Relaxed structures: Pnma Ni2Ge(001) on Immm LiC(101)

4 cells of Ni2Ge(001) on 5 of LiC(101), with [1-10] along [10-1]; the film is strained by +2.5% and −1.6% in the plane and −0.4% along its normal. The learned potential PET-MAD placed the film on the substrate, for up to three pairs of terminations. DFT then relaxed up to 6 Å on each side of the interface, with the rest of the substrate held and the rest of the film rigid, and the same atoms of each slab alone.

The interface (70 C, 32 Ge, 70 Li and 64 Ni atoms), relaxed in r2SCAN+rVV10:
236
Lattice="-5.1382 3.8507 0 -9.7836 -7.7014 0 0 0 48" pbc="T T F"
Li -13.32 -5.049 7.17
Li -9.308 -5.049 7.17
Li -10.434 -1.198 7.17
Li -6.422 -1.198 7.17
Li -2.41 -1.198 7.17
C -11.271 -5.802 7.692
C -13.149 -2.948 7.694
C -9.137 -2.948 7.694
C -5.125 -2.948 7.694
C -12.398 -1.951 7.692
C -8.386 -1.951 7.692
C -4.374 -1.951 7.692
C -6.251 0.903 7.694
C -2.239 0.903 7.694
C -5.5 1.899 7.692
Li -9.948 -7.573 8.406
Li -11.074 -3.722 8.406
Li -7.062 -3.722 8.406
Li -8.188 0.128 8.406
Li -4.176 0.128 8.406
Li -12.918 -2.347 9.955
Li -8.906 -2.347 9.955
Li -4.894 -2.347 9.955
Li -6.02 1.503 9.955
Li -2.008 1.503 9.955
C -9.697 -6.984 10.68
C -11.573 -4.129 10.68
C -7.561 -4.129 10.68
C -10.823 -3.133 10.68
C -6.811 -3.133 10.68
C -8.688 -0.279 10.68
C -4.676 -0.279 10.68
C -0.664 -0.279 10.68
C -7.937 0.717 10.68
C -3.925 0.717 10.68
Li -13.485 -4.925 11.389
Li -9.473 -4.925 11.389
Li -10.599 -1.074 11.389
Li -6.587 -1.074 11.389
Li -2.575 -1.074 11.389
Li -11.321 -3.543 12.93
Li -7.309 -3.543 12.93
Li -8.435 0.308 12.93
Li -4.423 0.308 12.93
Li -0.411 0.308 12.93
C -9.973 -5.335 13.641
C -13.235 -4.333 13.641
C -9.223 -4.333 13.641
C -11.1 -1.484 13.641
C -7.087 -1.484 13.641
C -3.075 -1.484 13.641
C -10.349 -0.482 13.641
C -6.337 -0.482 13.641
C -2.325 -0.482 13.641
C -4.202 2.367 13.641
Li -7.875 -6.125 14.352
Li -9.002 -2.274 14.352
Li -4.989 -2.274 14.352
Li -6.116 1.577 14.352
Li -2.104 1.577 14.352
Li -9.722 -4.741 15.903
Li -10.848 -0.89 15.903
Li -6.836 -0.89 15.903
Li -2.824 -0.89 15.903
Li -3.95 2.96 15.903
C -8.374 -6.533 16.614
C -11.636 -5.531 16.614
C -7.624 -5.531 16.614
C -9.501 -2.682 16.614
C -5.489 -2.682 16.614
C -8.75 -1.68 16.614
C -4.738 -1.68 16.614
C -6.615 1.168 16.614
C -2.603 1.168 16.614
C -5.864 2.17 16.614
Li -11.415 -3.472 17.325
Li -7.403 -3.472 17.325
Li -8.529 0.378 17.325
Li -4.517 0.378 17.325
Li -0.505 0.378 17.325
Li -8.123 -5.939 18.876
Li -9.249 -2.089 18.876
Li -5.237 -2.089 18.876
Li -6.363 1.762 18.876
Li -2.351 1.762 18.876
C -10.037 -6.729 19.587
C -11.914 -3.88 19.587
C -7.902 -3.88 19.587
C -11.163 -2.879 19.587
C -7.151 -2.879 19.587
C -9.028 -0.03 19.587
C -5.016 -0.03 19.587
C -1.004 -0.03 19.587
C -8.277 0.972 19.587
C -4.265 0.972 19.587
Li -9.816 -4.671 20.298
Li -10.942 -0.82 20.298
Li -6.93 -0.82 20.298
Li -2.918 -0.82 20.298
Li -4.044 3.031 20.298
Li -11.684 -3.29 21.845
Li -7.63 -3.311 21.831
Li -8.752 0.592 21.854
Li -4.765 0.579 21.885
Li -0.796 0.568 21.898
C -13.585 -4.088 22.528
C -5.526 -4.109 22.51
C -7.369 -1.256 22.49
C -10.337 -5.058 22.591
C -9.565 -4.074 22.55
C -11.447 -1.231 22.586
C -3.429 -1.213 22.649
C -6.656 -0.232 22.571
C -4.569 2.627 22.581
C -2.713 -0.188 22.713
Li -9.284 -2.013 23.129
Li -8.25 -5.894 23.275
Li -5.332 -2.062 23.287
Li -12.25 -5.81 23.373
Li -6.474 1.82 23.375
Li -5.554 -4.322 24.715
Li -7.253 -0.732 24.73
Li -14.086 -4.356 24.788
Li -10.164 -4.43 24.828
Li -3.164 -0.739 25.129
C -9.221 -1.869 25.238
C -8.655 -6.006 25.373
C -5.616 -2.36 25.503
C -12.324 -5.358 25.639
C -7.038 1.37 25.586
C -6.242 2.374 25.574
Li -7.62 -3.251 26.049
Li -12.018 -3.045 26.196
Li -10.56 -6.97 26.254
C -9.636 -2.452 26.294
C -8.892 -5.312 26.421
C -5.892 -1.505 26.431
Li -8.752 0.27 26.418
C -2.803 1.37 26.446
Li -4.956 0.91 26.546
Ni -9.479 -3.93 27.525
Ni -7.02 1.844 27.587
Ni -13.028 -4.893 27.705
Ni -5.694 -3.011 27.72
Ni -10.136 -1.588 28.028
Ni -6.325 -0.577 27.993
Ni -2.713 0.395 28.039
Ni -8.704 -6.305 28.125
Ge -4.125 -1.393 28.62
Ge -5.574 3.493 28.618
Ge -7.906 -2.24 28.725
Ge -11.648 -3.232 28.767
Ni -8.57 0.222 29.031
Ni -10.928 -5.513 29.088
Ni -7.202 -4.495 29.081
Ni -4.912 1.275 29.102
Ni -2.153 -1.375 29.938
Ni -13.417 -4.239 29.999
Ni -9.619 -3.325 29.997
Ni -5.882 -2.323 30.033
Ge -10.337 -0.707 30.288
Ge -6.603 0.233 30.31
Ge -2.892 1.223 30.321
Ge -8.934 -5.533 30.351
Ni -4.392 -0.502 31.015
Ni -0.703 0.466 31.042
Ni -11.867 -2.408 31.055
Ni -8.156 -1.46 31.057
Ni -11.182 -4.836 31.614
Ni -7.456 -3.865 31.608
Ni -3.699 -2.909 31.583
Ni -5.129 1.899 31.62
Ge -13.375 -4.088 32.32
Ge -9.649 -3.116 32.315
Ge -5.901 -2.169 32.332
Ge -2.186 -1.191 32.287
Ni -8.926 -5.701 32.688
Ni -10.338 -0.871 32.661
Ni -6.604 0.069 32.67
Ni -2.874 1.035 32.679
Ni -11.656 -3.046 33.531
Ni -7.925 -2.083 33.531
Ni -4.195 -1.121 33.531
Ni -0.464 -0.158 33.531
Ge -10.938 -5.625 33.906
Ge -7.208 -4.662 33.906
Ge -8.616 0.151 33.906
Ge -4.885 1.114 33.906
Ni -13.136 -4.891 34.602
Ni -9.406 -3.928 34.602
Ni -5.675 -2.965 34.602
Ni -7.083 1.848 34.602
Ni -8.702 -6.335 35.182
Ni -10.11 -1.522 35.182
Ni -6.379 -0.559 35.182
Ni -2.649 0.404 35.182
Ge -11.642 -3.218 35.877
Ge -7.912 -2.256 35.877
Ge -4.182 -1.293 35.877
Ge -0.451 -0.331 35.877
Ni -10.95 -5.442 36.228
Ni -7.219 -4.48 36.228
Ni -8.627 0.334 36.228
Ni -4.896 1.296 36.228
Ni -13.363 -4.249 37.131
Ni -9.633 -3.286 37.131
Ni -5.902 -2.324 37.131
Ni -2.172 -1.361 37.131
Ge -8.937 -5.53 37.48
Ge -10.345 -0.716 37.48
Ge -6.614 0.247 37.48
Ge -2.884 1.209 37.48
Ni -11.882 -2.407 38.157
Ni -8.152 -1.444 38.157
Ni -4.421 -0.481 38.157
Ni -0.691 0.481 38.157
Ni -11.17 -4.826 38.658
Ni -7.439 -3.863 38.658
Ni -3.709 -2.901 38.658
Ni -5.117 1.913 38.658
Ge -13.326 -4.216 39.531
Ge -9.596 -3.253 39.531
Ge -5.865 -2.29 39.531
Ge -2.135 -1.327 39.531
Ni -8.854 -5.774 39.84
Ni -10.261 -0.961 39.84
Ni -6.531 0.002 39.84
Ni -2.801 0.965 39.84
Ni -11.65 -3.029 40.556
Ni -7.92 -2.067 40.556
Ni -4.19 -1.104 40.556
Ni -0.459 -0.141 40.556
Ge -10.92 -5.495 40.997
Ge -7.189 -4.532 40.997
Ge -8.597 0.281 40.997
Ge -4.867 1.244 40.997

The strained slab of Pnma Ni2Ge(001) alone (32 Ge and 64 Ni atoms), relaxed in r2SCAN+rVV10:
96
Lattice="-5.1382 3.8507 0 -9.7836 -7.7014 0 0 0 26.88" pbc="T T F"
Ni -13.163 -4.952 6.871
Ni -9.433 -3.992 6.879
Ni -5.698 -3.029 6.873
Ni -7.112 1.783 6.875
Ni -8.766 -6.284 7.227
Ni -10.144 -1.464 7.224
Ni -6.439 -0.507 7.228
Ni -2.687 0.463 7.226
Ge -11.686 -3.191 7.412
Ge -7.945 -2.256 7.44
Ge -4.223 -1.268 7.42
Ge -0.487 -0.33 7.439
Ni -11.025 -5.399 8.088
Ni -7.278 -4.473 8.072
Ni -8.698 0.373 8.088
Ni -4.958 1.308 8.075
Ni -13.455 -4.171 9.062
Ni -9.747 -3.203 9.064
Ni -5.997 -2.248 9.062
Ni -2.277 -1.28 9.063
Ge -9.02 -5.448 9.356
Ge -10.425 -0.644 9.359
Ge -6.696 0.324 9.359
Ge -2.964 1.282 9.36
Ni -11.959 -2.36 10.062
Ni -8.221 -1.4 10.052
Ni -4.494 -0.437 10.058
Ni -0.758 0.527 10.051
Ni -11.256 -4.773 10.613
Ni -7.525 -3.811 10.607
Ni -3.794 -2.849 10.613
Ni -5.201 1.964 10.608
Ge -13.459 -4.002 11.348
Ge -9.726 -3.04 11.35
Ge -5.997 -2.078 11.349
Ge -2.265 -1.114 11.349
Ni -9.008 -5.612 11.706
Ni -10.416 -0.8 11.707
Ni -6.685 0.162 11.707
Ni -2.955 1.125 11.708
Ni -11.74 -2.956 12.553
Ni -8.009 -1.994 12.553
Ni -4.279 -1.031 12.553
Ni -0.549 -0.068 12.553
Ge -11.023 -5.535 12.929
Ge -7.292 -4.572 12.929
Ge -8.7 0.241 12.929
Ge -4.97 1.204 12.929
Ni -13.22 -4.801 13.624
Ni -9.49 -3.838 13.624
Ni -5.76 -2.876 13.624
Ni -7.167 1.938 13.624
Ni -8.786 -6.245 14.204
Ni -10.194 -1.432 14.204
Ni -6.463 -0.469 14.204
Ni -2.733 0.493 14.204
Ge -11.727 -3.129 14.9
Ge -7.996 -2.166 14.9
Ge -4.266 -1.204 14.9
Ge -0.535 -0.241 14.9
Ni -11.034 -5.353 15.251
Ni -7.303 -4.39 15.251
Ni -8.711 0.423 15.251
Ni -4.981 1.386 15.251
Ni -13.447 -4.159 16.153
Ni -9.717 -3.197 16.153
Ni -5.986 -2.234 16.153
Ni -2.256 -1.272 16.153
Ge -9.021 -5.44 16.503
Ge -10.429 -0.627 16.503
Ge -6.699 0.336 16.503
Ge -2.968 1.299 16.503
Ni -11.966 -2.317 17.18
Ni -8.236 -1.354 17.18
Ni -4.506 -0.392 17.18
Ni -0.775 0.571 17.18
Ni -11.254 -4.736 17.68
Ni -7.524 -3.774 17.68
Ni -3.793 -2.811 17.68
Ni -5.201 2.002 17.68
Ge -13.411 -4.126 18.553
Ge -9.68 -3.163 18.553
Ge -5.95 -2.201 18.553
Ge -2.219 -1.238 18.553
Ni -8.938 -5.684 18.862
Ni -10.346 -0.871 18.862
Ni -6.615 0.092 18.862
Ni -2.885 1.054 18.862
Ni -11.735 -2.94 19.579
Ni -8.004 -1.977 19.579
Ni -4.274 -1.014 19.579
Ni -0.543 -0.051 19.579
Ge -11.004 -5.406 20.02
Ge -7.274 -4.443 20.02
Ge -8.681 0.37 20.02
Ge -4.951 1.333 20.02

The interface (70 C, 32 Ge, 70 Li and 64 Ni atoms), relaxed in r2SCAN+rVV10:
236
Lattice="-5.1382 3.8507 0 -9.7836 -7.7014 0 0 0 48" pbc="T T F"
Li -13.32 -5.049 7.104
Li -9.308 -5.049 7.104
Li -10.434 -1.198 7.104
Li -6.422 -1.198 7.104
Li -2.41 -1.198 7.104
C -11.271 -5.802 7.625
C -13.149 -2.948 7.627
C -9.137 -2.948 7.627
C -5.125 -2.948 7.627
C -12.398 -1.951 7.625
C -8.386 -1.951 7.625
C -4.374 -1.951 7.625
C -6.251 0.903 7.627
C -2.239 0.903 7.627
C -5.5 1.899 7.625
Li -9.948 -7.573 8.339
Li -11.074 -3.722 8.339
Li -7.062 -3.722 8.339
Li -8.188 0.128 8.339
Li -4.176 0.128 8.339
Li -12.918 -2.347 9.889
Li -8.906 -2.347 9.889
Li -4.894 -2.347 9.889
Li -6.02 1.503 9.889
Li -2.008 1.503 9.889
C -9.697 -6.984 10.613
C -11.573 -4.129 10.613
C -7.561 -4.129 10.613
C -10.823 -3.133 10.613
C -6.811 -3.133 10.613
C -8.688 -0.279 10.613
C -4.676 -0.279 10.613
C -0.664 -0.279 10.613
C -7.937 0.717 10.613
C -3.925 0.717 10.613
Li -13.485 -4.925 11.322
Li -9.473 -4.925 11.322
Li -10.599 -1.074 11.322
Li -6.587 -1.074 11.322
Li -2.575 -1.074 11.322
Li -11.321 -3.543 12.864
Li -7.309 -3.543 12.864
Li -8.435 0.308 12.864
Li -4.423 0.308 12.864
Li -0.411 0.308 12.864
C -9.973 -5.335 13.575
C -13.235 -4.333 13.575
C -9.223 -4.333 13.575
C -11.1 -1.484 13.575
C -7.087 -1.484 13.575
C -3.075 -1.484 13.575
C -10.349 -0.482 13.575
C -6.337 -0.482 13.575
C -2.325 -0.482 13.575
C -4.202 2.367 13.575
Li -7.875 -6.125 14.286
Li -9.002 -2.274 14.286
Li -4.989 -2.274 14.286
Li -6.116 1.577 14.286
Li -2.104 1.577 14.286
Li -9.722 -4.741 15.836
Li -10.848 -0.89 15.836
Li -6.836 -0.89 15.836
Li -2.824 -0.89 15.836
Li -3.95 2.96 15.836
C -8.374 -6.533 16.547
C -11.636 -5.531 16.547
C -7.624 -5.531 16.547
C -9.501 -2.682 16.547
C -5.489 -2.682 16.547
C -8.75 -1.68 16.547
C -4.738 -1.68 16.547
C -6.615 1.168 16.547
C -2.603 1.168 16.547
C -5.864 2.17 16.547
Li -11.415 -3.472 17.258
Li -7.403 -3.472 17.258
Li -8.529 0.378 17.258
Li -4.517 0.378 17.258
Li -0.505 0.378 17.258
Li -8.123 -5.939 18.809
Li -9.249 -2.089 18.809
Li -5.237 -2.089 18.809
Li -6.363 1.762 18.809
Li -2.351 1.762 18.809
C -10.037 -6.729 19.52
C -11.914 -3.88 19.52
C -7.902 -3.88 19.52
C -11.163 -2.879 19.52
C -7.151 -2.879 19.52
C -9.028 -0.03 19.52
C -5.016 -0.03 19.52
C -1.004 -0.03 19.52
C -8.277 0.972 19.52
C -4.265 0.972 19.52
Li -9.816 -4.671 20.231
Li -10.942 -0.82 20.231
Li -6.93 -0.82 20.231
Li -2.918 -0.82 20.231
Li -4.044 3.031 20.231
Li -10.538 -7.115 21.806
Li -11.699 -3.261 21.803
Li -7.668 -3.29 21.755
Li -8.764 0.562 21.755
Li -4.742 0.593 21.774
C -7.418 -1.219 22.41
C -3.356 -1.242 22.433
C -6.659 -0.226 22.448
C -10.353 -5.064 22.532
C -9.589 -4.077 22.459
C -5.568 -4.045 22.469
C -11.469 -1.184 22.506
C -2.643 -0.22 22.521
C -4.545 2.643 22.545
C -13.601 -4.041 22.567
Li -5.293 -1.964 23.05
Li -9.364 -2 23.086
Li -6.44 1.801 23.233
Li -8.237 -5.804 23.282
Li -2.481 1.827 23.281
Li -7.142 -0.68 24.613
Li -10.196 -4.451 24.732
Li -3.233 -0.789 24.693
Li -14.146 -4.428 24.839
Li -5.993 -4.384 24.787
C -5.225 -1.818 25.166
C -9.017 -1.536 25.228
C -9.926 -2.392 25.318
C -3.075 1.371 25.528
C -8.816 -6.081 25.595
C -12.148 -5.271 25.566
C -8.05 -5.061 25.611
C -6.939 1.31 25.562
C -6.273 2.388 25.623
Li -11.827 -3.148 26.133
Li -10.707 -6.983 26.195
Li -7.812 -3.051 26.249
C -5.518 -2.496 26.191
Li -4.907 0.475 26.155
Li -8.742 0.338 26.256
Ni -8.899 -5.065 27.56
Ni -2.958 1.991 27.572
Ni -6.802 1.313 27.663
Ni -5.688 -3.27 27.845
Ge -9.851 -2.667 28.107
Ge -6.412 -1.105 28.066
Ge -13.659 -3.559 28.179
Ge -2.527 -0.42 28.182
Ni -8.593 -0.754 28.834
Ni -10.662 -6.552 28.914
Ni -11.964 -1.733 28.863
Ni -4.679 0.254 28.894
Ni -7.758 -3.119 29.238
Ni -11.459 -4.102 29.252
Ni -3.889 -2.118 29.318
Ni -5.409 2.658 29.385
Ge -9.214 -4.872 29.921
Ge -6.913 0.883 30.011
Ge -3.179 1.886 29.966
Ge -5.494 -3.904 30.052
Ni -6.191 -1.405 30.407
Ni -13.687 -3.238 30.506
Ni -9.944 -2.323 30.474
Ni -2.507 -0.303 30.531
Ni -10.946 -5.881 31.292
Ni -7.239 -4.966 31.277
Ni -8.594 -0.173 31.292
Ni -4.894 0.807 31.301
Ge -11.651 -3.369 31.637
Ge -7.913 -2.418 31.637
Ge -4.193 -1.438 31.654
Ge -5.615 3.406 31.672
Ni -13.195 -5.061 32.336
Ni -9.452 -4.105 32.337
Ni -5.729 -3.144 32.338
Ni -7.139 1.684 32.346
Ni -10.162 -1.689 32.946
Ni -6.427 -0.737 32.927
Ni -8.754 -6.497 32.964
Ni -2.701 0.244 32.982
Ge -10.947 -5.768 33.631
Ge -7.217 -4.806 33.631
Ge -8.624 0.008 33.631
Ge -4.894 0.97 33.631
Ni -11.638 -3.533 34.006
Ni -7.907 -2.571 34.006
Ni -4.177 -1.608 34.006
Ni -5.584 3.205 34.006
Ni -9.229 -4.733 34.853
Ni -5.499 -3.77 34.853
Ni -6.907 1.043 34.853
Ni -3.176 2.006 34.853
Ge -13.65 -3.461 35.228
Ge -9.92 -2.498 35.228
Ge -6.189 -1.536 35.228
Ge -2.459 -0.573 35.228
Ni -10.71 -6.578 35.924
Ni -12.117 -1.764 35.924
Ni -8.387 -0.802 35.924
Ni -4.657 0.161 35.924
Ni -11.413 -4.185 36.445
Ni -7.683 -3.222 36.445
Ni -3.952 -2.26 36.445
Ni -5.36 2.554 36.445
Ge -9.233 -4.891 37.233
Ge -5.502 -3.929 37.233
Ge -6.91 0.885 37.233
Ge -3.179 1.847 37.233
Ni -13.67 -3.282 37.544
Ni -9.94 -2.319 37.544
Ni -6.209 -1.357 37.544
Ni -2.479 -0.394 37.544
Ni -10.951 -5.933 38.436
Ni -7.221 -4.97 38.436
Ni -8.629 -0.157 38.436
Ni -4.898 0.806 38.436
Ge -11.65 -3.404 38.715
Ge -7.919 -2.441 38.715
Ge -4.189 -1.478 38.715
Ge -5.597 3.335 38.715
Ni -13.201 -5.091 39.648
Ni -9.471 -4.129 39.648
Ni -5.74 -3.166 39.648
Ni -7.148 1.647 39.648
Ni -8.764 -6.503 39.964
Ni -10.172 -1.689 39.964
Ni -6.442 -0.727 39.964
Ni -2.711 0.236 39.964
Ge -10.952 -5.825 40.839
Ge -7.222 -4.863 40.839
Ge -8.63 -0.049 40.839
Ge -4.899 0.913 40.839
Ni -11.675 -3.489 40.937
Ni -7.944 -2.526 40.937
Ni -4.214 -1.563 40.937
Ni -5.621 3.25 40.937

The strained slab of Pnma Ni2Ge(001) alone (32 Ge and 64 Ni atoms), relaxed in r2SCAN+rVV10:
96
Lattice="-5.1382 3.8507 0 -9.7836 -7.7014 0 0 0 26.88" pbc="T T F"
Ni -9.227 -4.669 6.931
Ni -5.498 -3.706 6.931
Ni -6.904 1.107 6.931
Ni -3.175 2.07 6.931
Ge -13.675 -3.312 7.016
Ge -9.944 -2.349 7.016
Ge -6.214 -1.386 7.016
Ge -2.483 -0.424 7.016
Ni -10.73 -6.469 7.885
Ni -6.999 -5.506 7.885
Ni -8.408 -0.693 7.885
Ni -4.677 0.27 7.885
Ni -11.43 -4.025 8.199
Ni -7.698 -3.063 8.199
Ni -3.969 -2.1 8.199
Ni -5.375 2.713 8.199
Ge -9.236 -4.797 9.144
Ge -5.502 -3.835 9.145
Ge -6.913 0.979 9.144
Ge -3.179 1.941 9.145
Ni -13.669 -3.233 9.438
Ni -9.938 -2.273 9.438
Ni -6.208 -1.308 9.438
Ni -2.477 -0.347 9.438
Ni -10.936 -5.907 10.316
Ni -7.209 -4.937 10.315
Ni -8.613 -0.131 10.316
Ni -4.886 0.839 10.315
Ge -11.654 -3.324 10.641
Ge -7.921 -2.367 10.641
Ge -4.193 -1.399 10.641
Ge -5.598 3.409 10.641
Ni -13.202 -4.996 11.387
Ni -9.476 -4.034 11.387
Ni -5.741 -3.071 11.387
Ni -7.153 1.742 11.387
Ni -8.768 -6.454 11.954
Ni -10.176 -1.641 11.954
Ni -6.445 -0.678 11.954
Ni -2.715 0.284 11.954
Ge -10.966 -5.717 12.646
Ge -7.235 -4.754 12.646
Ge -8.643 0.059 12.646
Ge -4.913 1.022 12.646
Ni -11.657 -3.482 13.021
Ni -7.926 -2.519 13.021
Ni -4.196 -1.556 13.021
Ni -5.603 3.257 13.021
Ni -9.248 -4.681 13.867
Ni -5.518 -3.719 13.867
Ni -6.926 1.095 13.867
Ni -3.195 2.057 13.867
Ge -13.669 -3.409 14.243
Ge -9.939 -2.447 14.243
Ge -6.208 -1.484 14.243
Ge -2.478 -0.521 14.243
Ni -10.729 -6.526 14.939
Ni -12.136 -1.713 14.939
Ni -8.406 -0.75 14.939
Ni -4.676 0.213 14.939
Ni -11.432 -4.133 15.46
Ni -7.702 -3.171 15.46
Ni -3.971 -2.208 15.46
Ni -5.379 2.606 15.46
Ge -9.252 -4.84 16.248
Ge -5.521 -3.877 16.248
Ge -6.929 0.936 16.248
Ge -3.198 1.899 16.248
Ni -13.689 -3.23 16.559
Ni -9.958 -2.267 16.559
Ni -6.228 -1.305 16.559
Ni -2.498 -0.342 16.559
Ni -10.97 -5.881 17.451
Ni -7.24 -4.918 17.451
Ni -8.648 -0.105 17.451
Ni -4.917 0.858 17.451
Ge -11.669 -3.352 17.73
Ge -7.938 -2.389 17.73
Ge -4.208 -1.427 17.73
Ge -5.616 3.387 17.73
Ni -13.22 -5.04 18.663
Ni -9.49 -4.077 18.663
Ni -5.759 -3.114 18.663
Ni -7.167 1.699 18.663
Ni -8.783 -6.451 18.979
Ni -10.191 -1.638 18.979
Ni -6.461 -0.675 18.979
Ni -2.73 0.288 18.979
Ge -10.971 -5.774 19.854
Ge -7.241 -4.811 19.854
Ge -8.649 0.002 19.854
Ge -4.918 0.965 19.854
Ni -11.694 -3.437 19.951
Ni -7.963 -2.474 19.951
Ni -4.233 -1.511 19.951
Ni -5.64 3.302 19.951
